Relaxed structures from a DFT study of one Kr atom in densified amorphous SiO2

They can include metastable forms, forms that only their symmetry keeps from distorting, and reference structures, such as a clean host or a free molecule. Many lattices were held, and may come from another functional. Learned potentials proposed many of the starting structures, and made any amorphous part.

A cell of the film with one added Kr (1 Kr, 80 O and 40 Si atoms), relaxed in r2SCAN+rVV10:
121
Lattice="11.7493 -0.0662 -0.1625 -0.0661 11.8733 -0.0341 -0.1629 -0.0379 11.2884" pbc="T T T"
O 8.081 5.241 -0.096
O 3.27 7.307 0.042
Si 2.072 6.236 0.205
O 0.689 7.087 0.338
Kr 9.07 1.366 0.386
O 2.277 9.791 0.369
O 0.103 11.157 0.538
Si 9.557 4.955 0.552
Si 3.496 8.779 0.641
O 6.885 7.424 0.652
Si 10.412 10.466 0.734
O 6.122 1.793 0.863
O 10.545 8.872 0.921
O 2.096 1.328 1.048
O 10.17 6.292 1.202
Si 11.269 7.463 1.211
O 6.219 11.123 1.201
O 2.251 5.242 1.47
O 9.333 3.882 1.707
Si 5.994 0.626 2.049
O 10.04 11.277 2.107
Si 6.899 7.474 2.26
O 3.581 8.502 2.253
O 11.678 1.598 2.429
Si 1.539 1.627 2.518
O 4.487 4.276 2.487
O 4.503 0.893 2.62
O 6.048 8.794 2.69
Si 2.881 4.481 2.753
O 0.213 7.737 2.814
O 8.4 7.733 2.813
O 6.32 6.098 2.889
O 2.157 3.048 2.994
Si 10.465 0.717 3.064
Si 8.805 3.355 3.127
O 7.174 3.602 3.169
O 9.222 1.776 3.274
Si 5.866 4.596 3.307
O 2.058 0.347 3.374
O 6.835 0.373 3.447
Si 4.597 9.008 3.408
Si 3.621 0.153 3.757
O 4.061 10.496 3.754
O 8.362 10.174 3.871
O 2.526 5.403 4.052
Si 8.676 8.614 4.148
O 9.647 4.228 4.208
Si 0.023 8.202 4.337
O 10.975 0.199 4.52
O 10.222 8.417 4.56
Si 7.335 11.22 4.554
O 0.988 9.472 4.703
O 5.304 4.465 4.82
O 4.864 8.228 4.825
O 3.695 0.901 5.196
O 0.559 6.967 5.214
Si 1.511 5.66 5.287
O 7.581 8.115 5.257
O 0.457 4.439 5.357
O 6.228 10.345 5.393
Si 10.658 4.011 5.458
O 8.202 0.106 5.739
Si 6.145 8.745 5.731
O 10.651 2.458 5.799
Si 11.29 0.996 5.905
O 7.509 4.589 6.069
Si 1.615 9.612 6.202
O 1.136 1.217 6.333
Si 5.901 4.467 6.303
Si 2.674 0.676 6.449
O 2.688 8.448 6.503
O 2.426 10.954 6.522
O 2.371 5.877 6.643
O 10.052 4.866 6.696
O 10.399 0.338 7.104
O 5.522 5.808 7.078
Si 8.769 0.529 7.173
O 5.351 3.202 7.163
Si 8.542 5.154 7.175
O 0.339 9.441 7.196
O 8.106 2.011 7.304
O 5.942 8.369 7.295
O 8.4 6.725 7.524
Si 2.626 7.205 7.535
O 3.445 1.363 7.686
Si 5.477 7.027 8.11
Si 4.162 2.736 8.178
O 3.021 3.9 8.182
O 10.69 7.558 8.432
O 8.726 9.258 8.354
O 8.092 4.373 8.533
O 3.924 7.175 8.473
Si 0.243 8.548 8.544
O 8.194 11.679 8.504
O 1.445 7.492 8.591
Si 9.113 7.716 8.58
Si 8.192 2.769 8.723
O 0.323 3.756 8.895
O 9.724 2.469 9.109
Si 1.886 3.948 9.328
O 6.261 6.672 9.476
Si 8.302 10.376 9.45
O 4.734 2.557 9.687
O 7.154 2.206 9.798
Si 10.977 3.141 9.816
O 0.299 9.573 9.773
O 1.67 0.028 10.089
O 8.681 7.376 10.099
O 6.892 9.954 10.127
O 5.38 0.105 10.222
O 2.274 2.654 10.21
O 1.964 5.296 10.173
Si 5.799 1.663 10.504
Si 7.354 6.638 10.663
O 9.306 10.557 10.703
Si 1.428 1.458 10.838
O -0.097 1.994 10.81
O 10.464 4.347 10.764
Si 1.04 10.562 10.791
Si 5.689 10.598 10.983
O 4.579 9.447 11.17

A cell of the film with one added Kr (1 Kr, 80 O and 40 Si atoms), relaxed in r2SCAN+rVV10:
121
Lattice="11.7493 -0.0662 -0.1625 -0.0661 11.8733 -0.0341 -0.1629 -0.0379 11.2884" pbc="T T T"
O 8.029 5.364 -0.064
O 3.122 7.268 0.053
Si 1.932 6.201 0.313
O 0.097 11.055 0.435
Si 9.514 5.041 0.549
O 0.595 7.122 0.492
Si 10.314 10.544 0.471
O 6.029 1.657 0.792
O 6.881 7.591 0.751
Si 3.527 8.639 0.777
O 10.363 8.954 0.794
O 2.357 9.752 0.941
O 6.304 10.987 1.067
O 2.311 2.029 1.309
O 10.067 6.363 1.296
Si 11.118 7.591 1.26
O 9.26 3.85 1.577
O 2.126 5.189 1.567
O 9.824 11.572 1.635
Si 5.901 0.445 1.908
O 3.789 8.118 2.307
O 4.355 0.493 2.374
O 11.636 1.785 2.381
Si 6.913 7.608 2.361
O 4.419 4.367 2.59
Si 10.349 0.83 2.749
Si 1.505 1.857 2.684
Si 2.818 4.553 2.892
O 6.321 6.203 2.901
O -0.014 8.027 2.87
O 6.069 8.915 2.873
O 9.068 1.796 3.042
Si 8.701 3.383 3.006
O 8.398 7.875 2.956
O 7.093 3.683 3.094
O 1.913 0.364 3.214
O 6.664 0.305 3.337
Si 5.838 4.713 3.328
O 2.105 3.172 3.438
Si 4.559 8.879 3.508
Si 3.377 11.827 3.555
O 3.749 10.262 3.736
O 10.835 0.09 4.108
O 9.544 4.203 4.136
O 2.493 5.619 4.074
O 8.338 10.31 4.07
Si 8.629 8.735 4.32
Si -0.077 8.338 4.443
Si 7.137 11.291 4.545
O 10.156 8.54 4.777
O 5.403 4.644 4.875
O 4.836 8.147 4.939
O 0.91 9.57 4.878
O 3.614 0.723 5.015
O 0.368 4.498 5.212
O 0.475 7.041 5.215
Si 10.614 3.924 5.33
Si 1.41 5.727 5.266
O 7.54 8.191 5.412
O 6.08 10.359 5.401
Si 11.166 0.821 5.514
O 10.678 2.341 5.488
O 7.716 0.483 5.654
Si 6.073 8.775 5.832
O 1.023 0.959 5.958
Si 2.598 0.625 6.287
O 7.567 4.604 6.274
Si 5.952 4.549 6.37
Si 1.604 9.622 6.353
O 10.131 0.118 6.567
O 2.274 5.821 6.63
O 2.633 8.404 6.582
O 10.111 4.607 6.706
O 2.468 10.938 6.67
Si 8.615 0.55 6.974
O 5.307 3.255 7.101
O 5.581 5.869 7.181
O 3.268 1.529 7.443
O 8.406 2.076 7.443
Si 8.697 5.02 7.35
O 5.84 8.439 7.403
O 0.373 9.449 7.408
Si 2.55 7.112 7.557
O 8.815 6.594 7.713
Si 4.11 2.766 8.091
Si 5.405 7.077 8.203
O 8.664 9.179 8.215
O 8.007 11.581 8.217
O 3.04 3.996 8.262
O 3.834 7.105 8.516
O 1.311 7.282 8.566
O 8.286 4.251 8.732
Si 9.227 7.764 8.736
Kr 0.154 0.323 8.774
Si 0.449 8.611 8.796
Si 8.351 2.639 8.951
O 0.297 3.646 9.002
O 10.774 7.98 9.059
Si 8.203 10.35 9.235
Si 1.868 3.924 9.377
O 4.815 2.409 9.511
O 9.771 2.277 9.6
O 6.186 6.772 9.58
O 7.258 1.966 9.913
O 1.151 9.564 9.886
O 6.849 9.858 9.987
O 5.314 -0.034 10.145
O 2.382 2.585 10.119
Si 11.041 3.128 10.061
O 8.603 7.519 10.196
O 1.812 5.219 10.307
Si 5.79 1.509 10.428
O 9.277 10.706 10.405
O 2.132 0.091 10.843
O 10.491 4.473 10.8
Si 7.295 6.773 10.75
Si 5.654 10.46 10.89
Si 1.649 1.617 11.14
O 0.095 2.121 11.136
Si 1.35 10.551 11.141
O 4.513 9.335 11.159
